Relaxed surfaces of Th4Os3 (I-43d)

Miller indices refer to the conventional cell with roughly a = 8.8 Å. A slab's termination, or an adsorbate's site, needn't be the most stable one. Unless it was free, the lattice is the bulk crystal's, which may come from another functional.

A (110) slab (12 Os and 16 Th atoms), relaxed in r2SCAN with the first 11 atoms held:
28
Lattice="7.6631 0 0 -2.5544 7.2249 0 0 0 27.3517" pbc="T T F"
Os 0.639 4.967 11.721
Th 6.093 3.199 11.786
Th 0.878 0 12.503
Th 4.709 0 12.503
Th 2.262 3.199 13.219
Os 4.47 4.967 13.285
Os -0.639 1.806 14.067
Os 3.193 0.452 14.849
Th -0.293 5.005 14.915
Th 4.816 2.634 15.631
Th 3.539 6.246 15.631
Th -1.048 6.612 8.587
Th 4.874 1.39 8.758
Os 5.931 3.919 9.096
Th 1.034 3.176 9.343
Os 1.332 6.235 9.584
Os 7.33 0.809 10.072
Th 3.786 5.214 10.13
Os 2.76 1.452 10.728
Th 0.972 1.528 16.204
Os 2.131 4.193 17.041
Os 5.508 4.922 17.414
Th 1.105 6.992 17.87
Os 5.987 1.562 17.963
Th -0.001 3.75 18.829
Os 1.822 1.561 18.852
Th 3.941 3.213 19.153
Th 4.947 6.89 19.263

A (211) slab (18 Os and 24 Th atoms), relaxed in r2SCAN with the first 18 atoms held:
42
Lattice="7.6631 0 0 0 12.5139 0 0 0 25.8921" pbc="T T F"
Th 3.539 0 10.857
Th 7.371 6.257 10.857
Th 4.816 8.669 11.422
Th 0.985 10.102 11.422
Th 2.155 3.128 11.836
Th 5.986 3.128 11.836
Os 0.639 0.782 12.288
Os 4.47 5.475 12.288
Th 2.262 6.973 13.229
Os 7.025 8.603 13.191
Os 3.193 10.168 13.191
Th 6.093 11.797 13.229
Os 4.47 1.564 13.642
Os 0.639 4.693 13.642
Th 2.262 0 14.47
Th 6.093 6.257 14.47
Th 7.371 2.412 15.035
Th 3.539 3.845 15.035
Th 2.541 1.778 7.948
Th 6.373 4.479 7.948
Th 7.537 8.893 8.277
Th 3.706 9.878 8.277
Os 5.526 7.079 8.935
Os 1.695 11.691 8.935
Th 7.047 0.772 9.498
Os 4.421 2.644 9.492
Os 0.59 3.613 9.492
Th 3.216 5.485 9.498
Os 2.057 8.022 9.827
Os 5.888 10.749 9.827
Th 0.938 9.405 15.656
Th 4.769 9.365 15.656
Os 2.962 6.947 15.99
Os 6.794 11.824 15.99
Os 2.001 2.386 16.8
Os 5.833 3.87 16.8
Os 6.809 7.544 16.845
Os 2.978 11.227 16.845
Th 4.604 0.946 16.919
Th 0.772 5.31 16.919
Th 0.878 0.17 17.809
Th 4.709 6.087 17.809

A (100) slab (18 Os and 24 Th atoms), relaxed in r2SCAN with the first 16 atoms held:
42
Lattice="8.8486 0 0 0 8.8486 0 0 0 28.893" pbc="T T F"
Th 8.342 4.931 12.234
Th 0.507 8.342 12.234
Os 2.212 5.53 12.741
Os 6.636 7.743 12.741
Th 4.931 4.931 13.248
Th 3.918 8.342 13.248
Os 4.424 2.212 13.847
Th 7.143 1.706 14.446
Th 1.706 2.719 14.446
Os 1.106 0 14.953
Os 7.743 4.424 14.953
Th 1.706 6.13 15.46
Th 7.143 7.143 15.46
Os 4.424 6.636 16.059
Th 3.918 0.507 16.659
Th 4.931 3.918 16.659
Th 4.411 2.204 8.233
Th 0.797 0.413 8.824
Th 8.023 4.027 8.819
Os 6.977 1.419 8.868
Os 1.844 3.026 8.878
Th 2.727 5.864 9.89
Os 8.826 6.652 9.875
Th 6.084 7.425 9.893
Os 3.492 0.006 10.227
Os 5.326 4.406 10.218
Os -0.001 2.233 11.136
Th 6.082 1.799 11.322
Th 2.764 2.643 11.319
Os 6.794 0.823 17.169
Os 2.226 3.933 17.254
Th 8.326 3.445 17.53
Th 0.511 0.017 18.143
Os 0.166 6.117 18.28
Th 6.144 6.994 18.652
Th 2.885 6.289 18.998
Os 3.444 0.137 19.295
Os 5.325 4.41 19.481
Th 5.972 1.716 19.727
Th 2.539 2.718 19.697
Os 8.685 2.262 20.188
Th 7.967 4.709 20.684

A (321) slab (30 Os and 40 Th atoms), relaxed in r2SCAN with the first 28 atoms held:
70
Lattice="7.6631 0 0 -2.5544 19.1152 0 0 0 28.7986" pbc="T T F"
Os 0.639 14.166 12.195
Th 4.816 6.201 12.54
Th 3.539 15.759 12.54
Th 3.539 10.084 12.711
Os 4.47 2.901 12.786
Th 0.985 7.609 12.811
Os 1.916 17.921 13.377
Th -0.293 16.228 13.894
Os 0.639 1.877 13.968
Th 2.262 4.195 13.993
Os -0.639 5.803 14.264
Os 0.639 10.582 14.264
Th -1.677 12.971 14.264
Th 2.155 12.971 14.264
Os 3.193 7.339 14.559
Th 6.093 8.932 14.905
Th 4.816 18.49 14.905
Th 6.093 3.257 15.076
Th 3.539 0.782 15.176
Os 4.47 15.19 15.151
Os 4.47 11.094 15.742
Th 2.262 9.401 16.259
Os 0.639 14.166 16.333
Th 2.262 16.484 16.358
Os 3.193 3.755 16.629
Th 0.878 6.144 16.629
Th 4.709 6.144 16.629
Os -0.639 18.091 16.629
Th 2.519 0.662 8.095
Th 6.62 3.283 8.149
Th 4.19 18.419 8.366
Os 4.898 1.137 9.306
Th 0.265 7.183 9.333
Th 4.062 8.104 9.584
Os -1.127 17.707 9.591
Os 0.383 1.687 9.75
Os 5.785 5.472 9.762
Os 3.86 16.058 9.764
Th 3.546 3.585 10.167
Th 2.563 13.171 10.303
Th 1.378 17.084 10.284
Th -1.473 14.706 10.435
Os 1.819 9.267 10.636
Os 2.307 6.06 10.842
Os 6.108 8.433 11.344
Th -0.141 4.101 11.456
Th -0.386 10.991 11.554
Os 4.611 12.698 11.831
Th 2.234 0.648 11.887
Th 6.058 0.723 11.933
Os -2.163 17.59 11.94
Th 0.932 2.115 17.223
Th -0.361 11.515 17.157
Os 5.611 0.187 17.344
Th -1.529 15.457 17.339
Th 3.51 13.142 17.493
Os -0.986 8.45 17.613
Os 6.813 4.144 17.654
Os 3.007 7.738 18.362
Th 4.836 2.606 18.458
Th 4.492 9.948 18.938
Os 1.883 11.329 18.886
Os 2.851 15.782 19.045
Th 0.89 18.1 19.035
Th 4.727 18.037 19.072
Os 5.799 12.716 19.232
Th 0.831 8.861 19.496
Th 0.674 13.993 19.655
Os -0.993 16.394 20.052
Th 4.634 14.602 20.679
